Relaxed structures: P63/mmc CuS(0001) on I4/mcm W5Si3(110)

8 cells of CuS(0001) on 3 of W5Si3(110), with [1-540] along [1-13]; the film is strained by +4.3% and −1.6% in the plane and −0.6% along its normal. The learned potential PET-MAD placed the film on the substrate, for up to three pairs of terminations. DFT then relaxed up to 6 Å on each side of the interface, with the rest of the substrate held and the rest of the film rigid, and the same atoms of each slab alone.

The interface (48 Cu, 48 S, 36 Si and 60 W atoms), relaxed in r2SCAN+rVV10:
192
Lattice="7.388 6.785 0 -7.388 6.785 0 0 0 43.2" pbc="T T F"
Si -6.163 6.789 7.614
Si -3.702 6.787 7.618
Si -1.237 6.789 7.614
Si 1.223 6.787 7.618
Si 3.688 6.789 7.614
Si 6.149 6.787 7.618
W -0.001 2.027 8.727
Si -2.469 3.394 8.713
Si 2.456 3.394 8.713
W -4.929 4.763 8.729
W -0.004 4.763 8.729
W 4.921 4.763 8.729
W -2.463 8.812 8.727
W 2.462 8.812 8.727
Si -0.007 10.179 8.713
W -2.464 5.738 9.675
W 2.461 5.738 9.675
W -4.926 7.832 9.673
W -0.001 7.832 9.673
W 4.924 7.832 9.673
W -0.001 12.523 9.675
Si -0.002 1.097 11.057
W -3.695 3.392 11.104
W -1.231 3.393 11.1
W 1.23 3.392 11.104
W 3.695 3.393 11.1
Si -4.926 5.688 11.057
Si 0 5.688 11.057
Si 4.925 5.688 11.057
Si -2.465 7.881 11.057
Si 2.461 7.881 11.057
W -1.232 10.177 11.104
W 1.232 10.178 11.1
W -2.46 5.785 12.422
W 2.466 5.785 12.422
W -4.926 7.784 12.422
W 0 7.784 12.422
W 4.925 7.784 12.422
W 0.003 12.57 12.422
Si -2.463 3.392 13.341
Si 2.463 3.393 13.341
Si 0 10.178 13.341
W 0 2.029 13.453
W -4.925 4.756 13.453
W 0 4.756 13.453
W 4.925 4.756 13.453
W -2.463 8.814 13.453
W 2.463 8.814 13.453
Si -6.157 6.785 14.457
Si -3.694 6.785 14.457
Si -1.231 6.785 14.457
Si 1.231 6.785 14.457
Si 3.694 6.785 14.457
Si 6.157 6.785 14.457
W -2.46 4.749 15.478
W 2.459 4.757 15.473
W -4.928 8.822 15.46
W -0.006 8.816 15.459
W 4.933 8.821 15.482
W -0.004 11.537 15.463
Si -0.009 3.397 15.584
Si -2.477 10.175 15.57
Si 2.486 10.169 15.571
W -0.001 1.007 16.47
W -4.921 5.77 16.491
W 0.004 5.785 16.49
W 4.913 5.781 16.497
W -2.478 7.778 16.484
W 2.473 7.785 16.512
Si -4.941 7.892 17.833
Si 0.027 7.88 17.805
W -1.247 10.172 17.836
W 1.234 10.182 17.826
Si 0.004 12.482 17.819
W -1.23 3.388 17.889
W 1.226 3.405 17.856
W 3.69 3.389 17.854
Si -2.486 5.666 17.87
Si 2.486 5.678 17.875
Si 4.908 7.888 17.881
W 3.688 10.169 17.867
W 0.019 1.06 19.191
W -4.936 5.757 19.193
W -0.006 5.76 19.202
W 4.949 5.753 19.248
W -2.528 7.812 19.228
W 2.464 7.79 19.251
W -0.046 8.861 20.061
W -0.081 11.454 20.084
W 2.371 4.722 20.228
W -4.934 8.789 20.209
W 4.863 8.874 20.232
Si 2.431 10.195 20.213
Si 0.006 3.384 20.268
W -2.432 4.762 20.281
Si -2.535 10.172 20.268
S -1.192 6.896 21.11
S 6.174 6.953 21.075
Cu -6.265 6.654 21.312
Cu -3.688 6.758 21.435
Cu 1.194 6.887 21.397
Cu 3.701 6.64 21.474
Cu -1.112 3.387 22.342
Cu 1.257 9.462 22.295
Cu -1.065 10.263 22.263
S 1.107 4.932 22.493
S -5.093 8.13 22.463
S 3.364 8.597 22.493
Cu 3.254 3.332 22.625
S -3.152 4.908 22.624
S 4.703 5.036 22.843
S 1.098 11.75 22.755
S -0.257 9.006 24.182
S -0.4 2.331 24.255
S -2.27 5.661 24.498
S 1.478 5.595 24.568
S 3.487 8.943 24.672
S -5.985 5.615 24.755
S 5.163 5.588 24.791
S -3.968 9.214 24.75
Cu -0.379 6.861 25.031
Cu 6.99 6.994 25.043
Cu -4.071 6.944 25.18
Cu -2.096 3.445 25.251
Cu 1.388 3.362 25.253
Cu 3.271 6.773 25.276
Cu 1.541 10.02 25.261
Cu -1.927 10.069 25.323
S -2.38 3.315 27.563
S 1.314 3.315 27.563
Cu -4.227 4.508 27.564
Cu -0.533 4.508 27.564
Cu 3.161 4.508 27.564
S -4.227 6.707 27.563
S -0.533 6.707 27.563
S 3.161 6.707 27.563
S 6.855 6.708 27.563
Cu -6.074 7.9 27.564
Cu -2.38 7.9 27.564
Cu 1.314 7.9 27.564
Cu 5.008 7.9 27.564
S -2.38 10.1 27.563
S 1.314 10.1 27.563
Cu -0.533 11.293 27.564
Cu -2.378 3.358 29.882
Cu 1.316 3.358 29.882
Cu -4.225 6.751 29.882
Cu -0.531 6.751 29.882
Cu 3.163 6.751 29.882
Cu 6.857 6.751 29.882
Cu -2.378 10.143 29.882
Cu 1.316 10.143 29.882
S -0.531 2.178 30.555
S -2.378 5.571 30.555
S 1.316 5.571 30.555
S 5.01 5.571 30.555
S -4.225 8.964 30.555
S -0.531 8.964 30.555
S 3.163 8.964 30.555
S 1.316 12.356 30.555
S -0.532 2.163 32.656
S -2.379 5.556 32.656
S 1.315 5.556 32.656
S 5.009 5.556 32.656
S -4.226 8.948 32.656
S -0.532 8.948 32.656
S 3.162 8.948 32.656
S 1.315 12.341 32.656
Cu -4.225 4.375 33.378
Cu -0.531 4.375 33.378
Cu 3.163 4.375 33.378
Cu -6.072 7.767 33.378
Cu -2.378 7.767 33.378
Cu 1.316 7.768 33.378
Cu 5.01 7.768 33.378
Cu -0.531 11.16 33.378
Cu -2.385 3.182 35.648
Cu 1.309 3.182 35.648
S -4.232 4.372 35.649
S -0.538 4.372 35.649
S 3.156 4.372 35.649
Cu -4.232 6.574 35.648
Cu -0.538 6.574 35.648
Cu 3.156 6.574 35.648
Cu 6.85 6.574 35.648
S -6.079 7.764 35.649
S -2.385 7.764 35.649
S 1.309 7.764 35.649
S 5.003 7.764 35.649
Cu -2.385 9.967 35.648
Cu 1.309 9.967 35.648
S -0.538 11.157 35.649

The strained slab of P63/mmc CuS(0001) alone (48 Cu and 48 S atoms), relaxed in r2SCAN+rVV10:
96
Lattice="7.388 6.785 0 -7.388 6.785 0 0 0 26.88" pbc="T T F"
Cu -4.263 4.463 6.717
Cu -0.569 4.463 6.718
Cu 3.125 4.463 6.717
Cu -6.11 7.856 6.717
Cu -2.416 7.856 6.718
Cu 1.278 7.856 6.717
Cu 4.972 7.855 6.718
Cu -0.569 11.248 6.718
S -0.569 2.273 6.895
S -6.109 5.665 6.895
S -2.416 5.665 6.895
S 1.279 5.665 6.895
S 4.972 5.665 6.896
S -4.263 9.058 6.894
S -0.569 9.058 6.895
S 3.125 9.058 6.895
S -0.571 2.285 9.066
S -6.111 5.678 9.065
S -2.417 5.678 9.066
S 1.276 5.678 9.066
S 4.97 5.678 9.066
S -4.265 9.071 9.065
S -0.57 9.071 9.066
S 3.123 9.071 9.066
Cu -2.418 3.486 9.764
Cu 1.275 3.486 9.764
Cu -4.265 6.879 9.764
Cu -0.57 6.879 9.764
Cu 3.123 6.878 9.764
Cu 6.817 6.877 9.764
Cu -2.42 10.268 9.764
Cu 1.276 10.272 9.765
S -2.405 3.348 12.056
S 1.29 3.348 12.056
Cu -4.252 4.541 12.056
Cu -0.558 4.541 12.056
Cu 3.136 4.541 12.056
S -4.252 6.741 12.056
S -0.557 6.741 12.056
S 3.136 6.741 12.056
S 6.83 6.741 12.056
Cu -6.099 7.934 12.056
Cu -2.405 7.934 12.056
Cu 1.289 7.934 12.056
Cu 4.983 7.934 12.056
S -2.404 10.133 12.056
S 1.289 10.133 12.056
Cu -0.558 11.326 12.056
Cu -2.402 3.392 14.374
Cu 1.292 3.392 14.374
Cu -4.249 6.784 14.374
Cu -0.555 6.784 14.374
Cu 3.138 6.784 14.374
Cu 6.832 6.784 14.374
Cu -2.403 10.177 14.374
Cu 1.292 10.177 14.374
S -0.555 2.212 15.047
S -6.096 5.604 15.047
S -2.402 5.604 15.047
S 1.291 5.604 15.047
S 4.985 5.604 15.047
S -4.249 8.997 15.047
S -0.555 8.997 15.047
S 3.138 8.997 15.047
S -0.557 2.196 17.148
S -2.404 5.589 17.148
S 1.29 5.589 17.148
S 4.984 5.589 17.148
S -4.251 8.981 17.148
S -0.557 8.982 17.148
S 3.137 8.982 17.148
S 1.29 12.374 17.148
Cu -4.25 4.408 17.87
Cu -0.556 4.408 17.87
Cu 3.138 4.408 17.87
Cu -6.097 7.801 17.87
Cu -2.403 7.801 17.87
Cu 1.291 7.801 17.87
Cu 4.985 7.801 17.87
Cu -0.556 11.193 17.87
Cu -2.409 3.215 20.14
Cu 1.285 3.215 20.14
S -4.257 4.405 20.141
S -0.563 4.405 20.141
S 3.131 4.405 20.141
Cu -4.256 6.607 20.14
Cu -0.562 6.607 20.14
Cu 3.132 6.607 20.14
Cu 6.826 6.607 20.14
S -6.104 7.797 20.141
S -2.41 7.797 20.141
S 1.284 7.797 20.141
S 4.978 7.797 20.141
Cu -2.409 10 20.14
Cu 1.285 10 20.14
S -0.563 11.19 20.141

The interface (48 Cu, 48 S, 36 Si and 60 W atoms), relaxed in r2SCAN+rVV10:
192
Lattice="7.388 6.785 0 -7.388 6.785 0 0 0 43.2" pbc="T T F"
Si -6.163 6.789 7.537
Si -3.702 6.787 7.541
Si -1.237 6.789 7.537
Si 1.223 6.787 7.541
Si 3.688 6.789 7.537
Si 6.149 6.787 7.541
Si -2.469 3.394 8.636
Si 2.456 3.394 8.636
Si -0.007 10.179 8.636
W -0.001 2.027 8.651
W -4.929 4.763 8.652
W -0.004 4.763 8.652
W 4.921 4.763 8.652
W -2.463 8.812 8.651
W 2.462 8.812 8.651
W -2.464 5.738 9.598
W 2.461 5.738 9.598
W -4.926 7.832 9.597
W -0.001 7.832 9.597
W 4.924 7.832 9.597
W -0.001 12.523 9.598
Si -0.002 1.097 10.981
W -3.695 3.392 11.027
W -1.231 3.393 11.023
W 1.23 3.392 11.027
W 3.695 3.393 11.023
Si -4.926 5.688 10.981
Si 0 5.688 10.981
Si 4.925 5.688 10.981
Si -2.465 7.881 10.981
Si 2.461 7.881 10.981
W -1.232 10.177 11.027
W 1.232 10.178 11.023
W -2.46 5.785 12.346
W 2.466 5.785 12.346
W -4.926 7.784 12.346
W 0 7.784 12.346
W 4.925 7.784 12.346
W 0.003 12.57 12.346
Si -2.463 3.392 13.264
Si 2.463 3.393 13.264
Si 0 10.178 13.264
W 0 2.029 13.377
W -4.925 4.756 13.377
W 0 4.756 13.377
W 4.925 4.756 13.377
W -2.463 8.814 13.377
W 2.463 8.814 13.377
Si -6.157 6.785 14.381
Si -3.694 6.785 14.381
Si -1.231 6.785 14.381
Si 1.231 6.785 14.381
Si 3.694 6.785 14.381
Si 6.157 6.785 14.381
W -2.457 4.75 15.37
W 2.463 4.754 15.381
W -4.93 8.815 15.391
W -0.01 8.824 15.382
W 4.93 8.806 15.394
W -0.008 11.557 15.412
Si 0.002 3.383 15.486
Si -2.448 10.179 15.489
Si 2.447 10.175 15.48
W 0.004 0.99 16.426
W -4.933 5.772 16.417
W 0 5.776 16.415
W 4.923 5.782 16.424
W -2.47 7.784 16.426
W 2.46 7.784 16.428
W -1.231 3.383 17.745
Si -2.516 5.65 17.742
Si 0.001 7.897 17.743
W -3.699 10.157 17.742
W 3.693 10.152 17.726
W 1.224 3.389 17.76
Si 2.52 5.66 17.764
Si -4.961 7.872 17.769
Si 4.955 7.878 17.791
W -1.244 10.185 17.78
W 1.223 10.182 17.757
Si -0.016 12.458 17.864
W -0.036 5.741 19.086
W -2.459 7.751 19.124
W 2.434 7.764 19.146
W 0.028 1.04 19.173
W -4.97 5.765 19.172
W 4.965 5.829 19.221
Si 2.485 10.167 20.029
Si -0.046 3.375 20.126
W -2.379 4.821 20.109
W 2.365 4.762 20.096
W -4.781 8.793 20.08
W -0.033 8.836 20.053
W 4.792 8.837 20.11
Si -2.496 10.28 20.094
W 0.066 11.56 20.31
Cu 0.998 6.746 21.315
Cu -3.93 6.547 21.42
Cu 3.674 6.717 21.409
Cu 6.224 6.965 21.358
Cu -2.251 8.624 21.676
Cu 1.262 3.156 22.057
Cu 1.508 9.902 22.136
S -5.857 5.401 22.192
S -1.626 11.739 22.235
S -2.107 5.528 22.347
Cu -2.012 3.334 22.427
S -0.141 8.317 22.445
S 3.539 8.723 22.442
S 2.194 5.263 22.459
S -4.324 8.497 22.5
S -0.414 1.816 22.68
Cu 1.722 11.769 24.509
Cu -1.939 4.982 24.599
Cu -1.856 11.75 24.554
Cu 1.785 4.968 24.698
Cu -3.766 8.394 24.747
Cu -0.045 8.385 24.741
Cu 3.658 8.384 24.71
Cu -0.075 1.561 24.855
S -3.789 3.825 25.283
S -0.075 3.824 25.303
S 3.663 3.813 25.297
S 5.455 7.149 25.307
S -5.609 7.176 25.312
S -1.917 7.199 25.304
S 1.796 7.191 25.305
S -0.058 10.579 25.291
S -3.763 3.808 27.41
S -0.069 3.808 27.41
S 3.625 3.808 27.41
S -5.61 7.201 27.41
S -1.916 7.201 27.41
S 1.778 7.201 27.41
S 5.472 7.201 27.41
S -0.069 10.593 27.41
Cu -1.917 2.631 28.086
Cu 1.777 2.631 28.086
Cu -3.764 6.023 28.086
Cu -0.07 6.024 28.086
Cu 3.624 6.024 28.086
Cu -1.917 9.416 28.086
Cu 1.777 9.416 28.086
Cu -0.07 12.808 28.086
Cu -0.069 1.476 30.403
S -1.916 2.669 30.403
S 1.778 2.669 30.403
Cu -1.916 4.869 30.403
Cu 1.778 4.869 30.403
S -3.763 6.062 30.403
S -0.069 6.062 30.403
S 3.625 6.062 30.403
Cu -3.763 8.261 30.403
Cu -0.069 8.261 30.403
Cu 3.625 8.261 30.403
S -1.916 9.454 30.403
S 1.778 9.454 30.403
Cu -1.916 11.653 30.403
Cu 1.778 11.653 30.403
S -0.069 12.847 30.403
Cu -1.938 2.624 32.707
Cu 1.756 2.624 32.707
Cu -3.785 6.016 32.707
Cu -0.091 6.016 32.707
Cu 3.603 6.016 32.707
Cu -1.938 9.409 32.707
Cu 1.756 9.409 32.707
Cu -0.091 12.801 32.707
S -3.783 3.816 33.374
S -0.089 3.816 33.374
S 3.605 3.816 33.374
S -5.63 7.208 33.374
S -1.936 7.208 33.374
S 1.758 7.208 33.374
S 5.452 7.208 33.374
S -0.089 10.601 33.374
S -3.788 3.837 35.559
S -0.094 3.837 35.559
S 3.6 3.837 35.559
S -5.635 7.229 35.559
S -1.941 7.229 35.559
S 1.753 7.229 35.559
S 5.447 7.229 35.559
S -0.094 10.622 35.559
Cu -0.093 1.642 35.724
Cu -1.94 5.034 35.724
Cu 1.754 5.034 35.724
Cu 5.448 5.034 35.724
Cu -3.787 8.427 35.724
Cu -0.093 8.427 35.724
Cu 3.601 8.427 35.724
Cu 1.754 11.819 35.724

The strained slab of P63/mmc CuS(0001) alone (48 Cu and 48 S atoms), relaxed in r2SCAN+rVV10:
96
Lattice="7.388 6.785 0 -7.388 6.785 0 0 0 26.88" pbc="T T F"
S -0.115 1.635 6.713
S -1.962 5.028 6.713
S 1.731 5.027 6.713
S 5.425 5.028 6.713
S -3.809 8.42 6.713
S -0.116 8.421 6.713
S 3.579 8.42 6.713
S 1.732 11.813 6.713
Cu -1.962 2.824 6.755
Cu 1.731 2.824 6.755
Cu -3.809 6.216 6.755
Cu -0.115 6.217 6.755
Cu 3.578 6.216 6.755
Cu -1.963 9.609 6.755
Cu 1.731 9.609 6.754
Cu -0.116 13.001 6.755
Cu -0.113 1.603 8.978
Cu -1.96 4.994 8.978
Cu 1.735 4.994 8.978
Cu 5.429 4.995 8.978
Cu -3.807 8.387 8.978
Cu -0.113 8.387 8.978
Cu 3.581 8.387 8.978
Cu 1.734 11.78 8.978
S -3.807 3.813 9.737
S -0.112 3.813 9.737
S 3.581 3.813 9.737
S -5.654 7.206 9.737
S -1.96 7.205 9.737
S 1.734 7.205 9.737
S 5.428 7.206 9.737
S -0.113 10.598 9.737
S -3.807 3.817 11.831
S -0.113 3.817 11.831
S 3.581 3.817 11.831
S -5.654 7.21 11.831
S -1.96 7.21 11.831
S 1.734 7.21 11.831
S 5.428 7.21 11.831
S -0.113 10.602 11.831
Cu -1.961 2.64 12.507
Cu 1.733 2.64 12.507
Cu -3.808 6.032 12.507
Cu -0.114 6.032 12.507
Cu 3.58 6.032 12.507
Cu -1.961 9.425 12.507
Cu 1.733 9.425 12.507
Cu -0.114 12.818 12.507
Cu -0.113 1.485 14.824
S -1.96 2.678 14.824
S 1.733 2.679 14.824
Cu -1.96 4.877 14.824
Cu 1.734 4.878 14.824
S -3.807 6.071 14.824
S -0.114 6.071 14.824
S 3.58 6.071 14.824
Cu -3.807 8.27 14.824
Cu -0.113 8.27 14.824
Cu 3.581 8.27 14.824
S -1.961 9.463 14.824
S 1.734 9.463 14.824
Cu -1.96 11.662 14.824
Cu 1.734 11.662 14.824
S -0.113 12.856 14.824
Cu -1.982 2.633 17.128
Cu 1.712 2.633 17.128
Cu -3.829 6.025 17.128
Cu -0.135 6.025 17.128
Cu 3.559 6.026 17.128
Cu -1.982 9.418 17.128
Cu 1.712 9.418 17.128
Cu -0.135 12.81 17.128
S -3.827 3.825 17.795
S -0.133 3.825 17.795
S 3.561 3.825 17.795
S -5.674 7.217 17.795
S -1.98 7.217 17.795
S 1.714 7.217 17.795
S 5.408 7.217 17.795
S -0.133 10.61 17.795
S -3.832 3.846 19.98
S -0.138 3.846 19.98
S 3.556 3.846 19.98
S -5.679 7.238 19.98
S -1.985 7.238 19.98
S 1.709 7.238 19.98
S 5.403 7.238 19.98
S -0.138 10.631 19.98
Cu -0.137 1.651 20.145
Cu -1.984 5.043 20.145
Cu 1.71 5.043 20.145
Cu 5.404 5.043 20.145
Cu -3.831 8.436 20.145
Cu -0.137 8.436 20.145
Cu 3.557 8.436 20.145
Cu 1.71 11.828 20.145

The interface (48 Cu, 48 S, 36 Si and 60 W atoms), relaxed in r2SCAN+rVV10:
192
Lattice="7.388 6.785 0 -7.388 6.785 0 0 0 43.2" pbc="T T F"
Si -6.156 6.786 7.398
Si -1.23 6.786 7.398
Si 3.695 6.786 7.398
Si -2.458 3.392 8.344
Si 2.467 3.392 8.344
Si 0.005 10.177 8.344
W 0.03 2.014 8.452
W -4.96 4.77 8.454
W -0.035 4.77 8.454
W 4.89 4.77 8.454
W -2.433 8.799 8.452
W 2.493 8.799 8.452
W -2.555 5.763 9.337
W 2.37 5.763 9.337
W -4.829 7.807 9.336
W 0.096 7.807 9.336
W 5.022 7.807 9.336
W -0.092 12.548 9.337
Si 0.02 1.097 10.747
Si -4.94 5.69 10.746
Si -0.015 5.69 10.746
Si 4.91 5.69 10.746
Si -2.443 7.882 10.747
Si 2.482 7.882 10.747
W -1.234 3.404 10.763
W 1.239 3.382 10.759
W 3.691 3.404 10.763
W -1.224 10.167 10.759
W 1.228 10.189 10.763
W 3.702 10.167 10.759
W -2.46 5.783 12.089
W 2.466 5.783 12.089
W -4.926 7.787 12.089
W 0 7.787 12.089
W 4.925 7.787 12.089
W 0.003 12.568 12.089
Si -2.463 3.392 13.009
Si 2.463 3.393 13.009
Si 0 10.178 13.009
W 0 2.029 13.122
W -4.925 4.756 13.122
W 0 4.756 13.122
W 4.925 4.756 13.122
W -2.463 8.814 13.122
W 2.463 8.814 13.122
Si -6.157 6.785 14.126
Si -3.694 6.785 14.126
Si -1.231 6.785 14.126
Si 1.231 6.785 14.126
Si 3.694 6.785 14.126
Si 6.157 6.785 14.126
W -2.463 4.756 15.13
W 2.463 4.756 15.13
W -4.925 8.814 15.13
W 0 8.814 15.13
W 4.925 8.814 15.13
W 0 11.541 15.13
Si -0.023 3.395 15.249
Si -2.431 10.174 15.232
Si 2.476 10.176 15.246
W -0.011 1.008 16.161
W -4.92 5.772 16.159
W 0.003 5.784 16.166
W 4.926 5.771 16.156
W -2.46 7.791 16.167
W 2.461 7.793 16.155
W 1.222 3.393 17.511
Si -2.521 5.662 17.529
Si 2.454 5.678 17.502
Si -4.932 7.879 17.474
Si 0.018 7.901 17.517
Si 4.951 7.889 17.512
W -3.69 10.17 17.471
W -1.232 10.174 17.53
W 1.236 10.176 17.51
W 3.692 10.162 17.541
Si -0.017 12.464 17.512
W -1.229 3.407 17.561
W 0.015 1.032 18.905
W -5.008 5.782 18.889
W -0.074 5.762 18.909
W 4.868 5.769 18.901
W -2.367 7.78 18.893
W 2.526 7.811 18.891
W -4.904 8.818 19.741
W 2.497 4.753 19.819
Si -2.515 10.174 19.847
W -0.031 11.531 19.828
Si 0.071 3.381 19.937
W -2.339 4.86 19.941
W 0.049 8.807 19.885
W 4.912 8.78 19.894
Si 2.462 10.23 19.856
Si 1.22 6.743 20.773
Si -3.737 6.829 20.838
Si 6.136 6.725 20.912
Cu -6.217 6.904 21.133
Cu 3.679 6.848 21.179
Cu -1.289 3.168 21.915
Cu -1.466 9.958 21.852
Cu 2.008 3.184 22.033
Cu 2.176 10.093 22.167
S -1.495 5.326 22.449
S 2.337 5.394 22.44
S 4.063 8.804 22.379
S 0.34 8.793 22.506
S -5.15 5.499 22.635
S -3.362 8.892 22.6
S -1.2 12.091 22.561
S 0.371 1.795 22.653
Cu 0.348 6.549 22.918
Cu -3.222 6.679 23.095
Cu 4.126 8.712 24.733
Cu -1.489 5.331 24.802
Cu 2.226 5.329 24.842
Cu -3.321 8.726 24.84
Cu -1.427 12.146 24.848
Cu 0.403 1.917 24.863
Cu -5.145 5.355 24.859
Cu 0.403 8.705 24.858
S 2.271 7.538 25.439
S -3.318 4.123 25.464
S 0.376 4.127 25.454
S 4.106 4.154 25.457
S -5.156 7.544 25.503
S -1.47 7.537 25.461
S 5.942 7.539 25.466
S 0.41 10.927 25.471
S -3.301 4.139 27.577
S 0.393 4.139 27.577
S 4.087 4.139 27.577
S -5.148 7.532 27.577
S -1.454 7.532 27.577
S 2.24 7.532 27.577
S 5.934 7.532 27.577
S 0.393 10.924 27.577
Cu -1.455 2.962 28.252
Cu 2.239 2.962 28.252
Cu -3.302 6.355 28.252
Cu 0.392 6.355 28.252
Cu 4.086 6.355 28.252
Cu -1.455 9.747 28.252
Cu 2.239 9.747 28.252
Cu 0.392 13.14 28.252
Cu 0.393 1.807 30.57
S -1.455 3.001 30.57
S 2.239 3.001 30.57
Cu -5.148 5.2 30.57
Cu -1.454 5.2 30.57
Cu 2.24 5.2 30.57
S -3.302 6.393 30.57
S 0.392 6.393 30.57
S 4.086 6.393 30.57
Cu -3.301 8.592 30.57
Cu 0.393 8.592 30.57
Cu 4.087 8.592 30.57
S -1.455 9.786 30.57
S 2.239 9.786 30.57
Cu -1.454 11.985 30.57
S 0.392 13.178 30.57
Cu -1.476 2.955 32.874
Cu 2.218 2.955 32.874
Cu -3.323 6.348 32.874
Cu 0.371 6.348 32.874
Cu 4.065 6.348 32.874
Cu -1.476 9.74 32.874
Cu 2.218 9.74 32.874
Cu 0.371 13.133 32.874
S -3.321 4.147 33.541
S 0.373 4.147 33.541
S 4.067 4.147 33.541
S -5.168 7.54 33.541
S -1.474 7.54 33.541
S 2.22 7.54 33.541
S 5.914 7.54 33.541
S 0.373 10.932 33.541
S -3.326 4.168 35.725
S 0.368 4.168 35.725
S 4.062 4.168 35.725
S -5.173 7.561 35.725
S -1.479 7.561 35.725
S 2.215 7.561 35.725
S 5.909 7.561 35.725
S 0.368 10.953 35.725
Cu 0.368 1.973 35.89
Cu -5.173 5.365 35.89
Cu -1.478 5.365 35.89
Cu 2.215 5.365 35.89
Cu -3.325 8.758 35.89
Cu 0.368 8.758 35.89
Cu 4.062 8.758 35.89
Cu -1.478 12.15 35.89
